Relaxed structures from a DFT study of gaseous SiF(OMe); name: fluoro(methoxo)silicon

They can include metastable forms and fragments. An ion may have rearranged or come apart. Learned potentials proposed many of the starting structures.

The neutral form of SiF(OMe) (1 C, 1 F, 3 H, 1 O and 1 Si atoms, singlet), relaxed in ωB97X-D3(BJ):
7
pbc="F F F"
Si -1.652 0.978 -0.569
F -0.441 1.579 -1.476
C 0.483 -0.525 0.407
O -0.883 -0.128 0.346
H 0.556 -1.579 0.134
H 1.098 0.071 -0.272
H 0.839 -0.397 1.431

The cation of SiF(OMe) (1 C, 1 F, 3 H, 1 O and 1 Si atoms, charge +1, doublet), relaxed in ωB97X-D3(BJ):
7
pbc="F F F"
Si -1.717 0.665 -0.121
F -2.387 1.456 -1.274
C 0.894 -0.473 0.327
O -0.242 0.223 -0.283
H 1.175 -1.258 -0.371
H 1.682 0.268 0.433
H 0.594 -0.881 1.289

The anion of SiF(OMe) (1 C, 1 F, 3 H, 1 O and 1 Si atoms, charge -1, doublet), relaxed in ωB97X-D3(BJ):
7
pbc="F F F"
Si -1.124 0.733 -1.449
F 0.006 1.946 -1.08
C 0.265 -0.544 0.52
O -0.985 -0.18 0.006
H 0.125 -1.244 1.356
H 0.889 -1.038 -0.243
H 0.824 0.327 0.889
